Relaxed crystal structures

Na2Sn3O7 (Pnma), relaxed in HSE06:
{"group": "Pnma", "cell": {"a": 16.489, "b": 3.118, "c": 11.913}, "sites": [["Na", "4c", 0.0649, 0.25, 0.1106], ["Na", "4c", 0.1928, 0.25, 0.5641], ["Sn", "4c", 0.118, 0.25, 0.8508], ["Sn", "4c", 0.2145, 0.25, 0.291], ["Sn", "4c", 0.4783, 0.25, 0.8842], ["O", "4c", 0.0088, 0.25, 0.7749], ["O", "4c", 0.104, 0.25, 0.3705], ["O", "4c", 0.2459, 0.25, 0.9003], ["O", "4c", 0.3124, 0.25, 0.6888], ["O", "4c", 0.3355, 0.25, 0.2459], ["O", "4c", 0.4123, 0.25, 0.4513], ["O", "4c", 0.4481, 0.25, 0.0585]]}

Li2Ti3O7 (P21/m), relaxed in HSE06:
{"group": "P2_1/m", "cell": {"a": 7.564, "b": 3.711, "c": 9.354, "beta": 97.19}, "sites": [["Li", "2e", 0.0728, 0.25, 0.0923], ["Li", "2e", 0.9058, 0.25, 0.6755], ["Ti", "2e", 0.2379, 0.25, 0.8426], ["Ti", "2e", 0.3365, 0.25, 0.533], ["Ti", "2e", 0.4454, 0.25, 0.2215], ["O", "2e", 0.0142, 0.25, 0.875], ["O", "2e", 0.1511, 0.25, 0.6307], ["O", "2e", 0.2443, 0.25, 0.3389], ["O", "2e", 0.3187, 0.25, 0.0531], ["O", "2e", 0.4938, 0.25, 0.7431], ["O", "2e", 0.5922, 0.25, 0.4501], ["O", "2e", 0.6914, 0.25, 0.1625]]}

Tl2Te3O7 (P-1), relaxed in HSE06:
{"group": "P-1", "cell": {"a": 6.906, "b": 7.707, "c": 10.341, "alpha": 93.67, "beta": 108.38, "gamma": 112.42}, "sites": [["Tl", "2i", 0.1092, 0.3572, 0.1696], ["Tl", "2i", 0.3132, 0.5854, 0.5626], ["Te", "2i", 0.142, 0.8504, 0.2325], ["Te", "2i", 0.2492, 0.016, 0.6695], ["Te", "2i", 0.4914, 0.7037, 0.9888], ["O", "2i", 0.0589, 0.9696, 0.3596], ["O", "2i", 0.1057, 0.7541, 0.6328], ["O", "2i", 0.1642, 0.6532, 0.318], ["O", "2i", 0.2406, 0.6554, 0.0326], ["O", "2i", 0.3185, 0.0462, 0.866], ["O", "2i", 0.3522, 0.4067, 0.8816], ["O", "2i", 0.448, 0.0267, 0.3057]]}

Rb2Sn3O7 (Pnma), relaxed in HSE06:
{"group": "Pnma", "cell": {"a": 17.06, "b": 3.167, "c": 13.158}, "sites": [["Rb", "4c", 0.0636, 0.25, 0.1056], ["Rb", "4c", 0.1981, 0.25, 0.5588], ["Sn", "4c", 0.1288, 0.25, 0.8274], ["Sn", "4c", 0.2044, 0.25, 0.2934], ["Sn", "4c", 0.4835, 0.25, 0.8905], ["O", "4c", 0.0275, 0.25, 0.7483], ["O", "4c", 0.0956, 0.25, 0.3675], ["O", "4c", 0.2514, 0.25, 0.8839], ["O", "4c", 0.3203, 0.25, 0.2412], ["O", "4c", 0.3255, 0.25, 0.7038], ["O", "4c", 0.4002, 0.25, 0.4187], ["O", "4c", 0.4499, 0.25, 0.0499]]}
